Relaxed surfaces of MnFeCoGe (F-43m)

Miller indices refer to the conventional cell with roughly a = 5.7 Å. A slab's termination, or an adsorbate's site, needn't be the most stable one. Unless it was free, the lattice is the bulk crystal's, which may come from another functional.

A (110) slab (6 Co, 6 Fe, 6 Ge and 6 Mn atoms, net moment 22.4 μB), relaxed in r2SCAN:
24
Lattice="4.0104 0 0 0 5.6716 0 0 0 24.306" pbc="T T F"
Ge 0 2.864 7.096
Co 2.005 4.191 7.096
Mn 0 5.628 7.082
Fe 2.005 1.418 7.155
Co 0 1.428 9.117
Fe 0 4.265 9.145
Mn 2.005 2.869 9.152
Ge 2.005 5.646 9.157
Mn 0 0.014 11.146
Fe 2.005 1.424 11.149
Ge 0 2.849 11.131
Co 2.005 4.269 11.17
Co 0 1.433 13.136
Ge 2.005 0.013 13.175
Mn 2.005 2.85 13.16
Fe 0 4.26 13.157
Ge 0 2.81 15.149
Mn 0 0.033 15.154
Fe 2.005 1.429 15.161
Co 2.005 4.264 15.189
Ge 2.005 0.029 17.21
Co 0 1.356 17.21
Mn 2.005 2.792 17.224
Fe 0 4.253 17.151

A (331) slab (8 Co, 8 Fe, 8 Ge and 8 Mn atoms, net moment 36.2 μB), relaxed in r2SCAN with the first 12 atoms held:
32
Lattice="4.0104 0 0 2.0052 8.7405 0 0 0 24.3639" pbc="T T F"
Ge 4.01 3.68 10.393
Fe 2.005 2.3 10.718
Mn 4.01 0.92 11.043
Co 4.01 8.28 11.369
Ge 2.005 6.9 11.694
Fe 4.01 5.52 12.019
Mn 2.005 4.14 12.345
Co 4.01 2.76 12.67
Ge 2.005 1.38 12.995
Fe 0 0 13.32
Mn 4.01 7.36 13.646
Co 2.005 5.98 13.971
Mn 4.01 0.077 7.155
Co 4.01 7.289 7.49
Ge 2.005 6 7.747
Fe 4.01 4.586 8.085
Mn 2.005 3.135 8.274
Co 4.01 1.86 8.803
Ge 2.005 0.469 9.062
Fe 2.005 7.838 9.428
Mn 4.01 6.463 9.747
Co 2.005 5.04 10.014
Ge 4.01 4.573 14.287
Fe 2.005 3.228 14.617
Mn 4.01 1.85 14.911
Co 2.005 0.438 15.466
Ge 2.005 7.787 15.552
Fe 4.01 6.385 15.967
Mn 2.005 5.019 16.334
Co 4.01 3.619 16.592
Ge 2.005 2.405 16.925
Fe 4.01 0.967 17.152

A (111) slab (8 Co, 8 Fe, 8 Ge and 8 Mn atoms, net moment 42.3 μB), relaxed in r2SCAN with the first 10 atoms held:
32
Lattice="4.0104 0 0 0 6.9462 0 0 0 27.3779" pbc="T T F"
Co 2.005 1.158 12.052
Co 0 4.631 12.052
Ge 0 0 12.87
Ge 2.005 3.473 12.87
Fe 0 2.315 13.689
Fe 2.005 5.789 13.689
Mn 2.005 1.158 14.508
Mn 0 4.631 14.508
Co 0 0 15.326
Co 2.005 3.473 15.326
Fe 0 4.55 7.323
Mn 2.005 2.753 7.388
Mn 0 0.241 7.766
Co 2.005 5.502 8.463
Co 0 2.513 8.735
Ge 2.005 1.113 9.516
Ge 0 4.701 9.738
Fe 0 0.042 10.331
Fe 2.005 3.445 10.427
Mn 0 2.283 11.245
Mn 2.005 5.832 11.178
Ge 0 2.309 16.18
Ge 2.005 5.794 16.159
Fe 2.005 1.149 16.955
Fe 0 4.636 16.967
Mn 2.005 3.458 17.724
Mn 0 0.019 17.892
Co 2.005 5.73 18.664
Co 0 2.382 18.763
Ge 2.005 1.068 19.331
Ge 0 4.742 19.393
Fe 2.005 3.456 20.087

A (210) slab (18 Co, 18 Fe, 18 Ge and 18 Mn atoms, net moment 92 μB), relaxed in r2SCAN:
72
Lattice="5.6716 0 0 0 12.682 0 0 0 25.6938" pbc="T T F"
Fe 4.204 6.086 7.029
Co 1.427 5.913 7.206
Mn 0.013 3.917 7.716
Ge 2.819 3.914 7.729
Mn 2.852 10.172 7.69
Ge 5.649 10.114 7.835
Fe 1.365 8.109 8.123
Co 1.48 1.947 8.345
Co 4.281 8.163 8.296
Fe 4.263 1.957 8.382
Mn 0.025 12.65 8.931
Ge 2.827 0.011 9.015
Mn 2.848 6.333 9.107
Ge 5.669 6.327 9.156
Co 1.442 10.756 9.646
Fe 4.236 10.782 9.619
Fe 1.407 4.435 9.7
Co 4.248 4.432 9.681
Ge 0.033 2.538 10.311
Mn 2.804 2.546 10.319
Ge 2.861 8.856 10.266
Mn 5.668 8.87 10.278
Fe 1.413 0.628 10.919
Co 4.252 0.644 10.916
Co 1.422 7.002 10.977
Fe 4.253 6.984 10.982
Ge 5.657 11.416 11.535
Ge 2.832 5.07 11.592
Mn 5.669 5.073 11.607
Mn 2.838 11.427 11.555
Co 1.406 3.18 12.241
Fe 4.256 3.168 12.226
Fe 1.432 9.514 12.175
Co 4.247 9.517 12.189
Ge 2.821 1.268 12.847
Mn 5.666 1.268 12.847
Mn 2.844 7.609 12.847
Ge 5.663 7.609 12.847
Fe 1.432 5.704 13.519
Co 4.247 5.702 13.505
Co 1.406 12.038 13.453
Fe 4.256 12.05 13.467
Mn 2.838 3.791 14.139
Ge 2.832 10.149 14.101
Mn 5.669 10.145 14.087
Ge 5.657 3.803 14.158
Co 1.422 8.216 14.717
Fe 4.253 8.235 14.712
Fe 1.413 1.909 14.775
Co 4.252 1.892 14.778
Ge 0.033 -0.001 15.383
Mn 5.668 6.349 15.416
Ge 2.861 6.362 15.428
Mn 2.804 12.672 15.375
Co 1.442 4.462 16.047
Fe 1.407 10.784 15.994
Co 4.248 10.787 16.013
Fe 4.236 4.436 16.074
Ge 5.669 8.891 16.538
Mn 2.848 8.886 16.587
Ge 2.827 2.525 16.678
Mn 0.025 2.568 16.763
Co 1.48 0.589 17.349
Fe 4.263 0.579 17.312
Co 4.281 7.055 17.398
Fe 1.365 7.109 17.571
Ge 5.649 5.104 17.859
Mn 2.852 5.046 18.004
Mn 0.013 11.302 17.978
Ge 2.819 11.305 17.965
Co 1.427 9.305 18.488
Fe 4.204 9.132 18.665
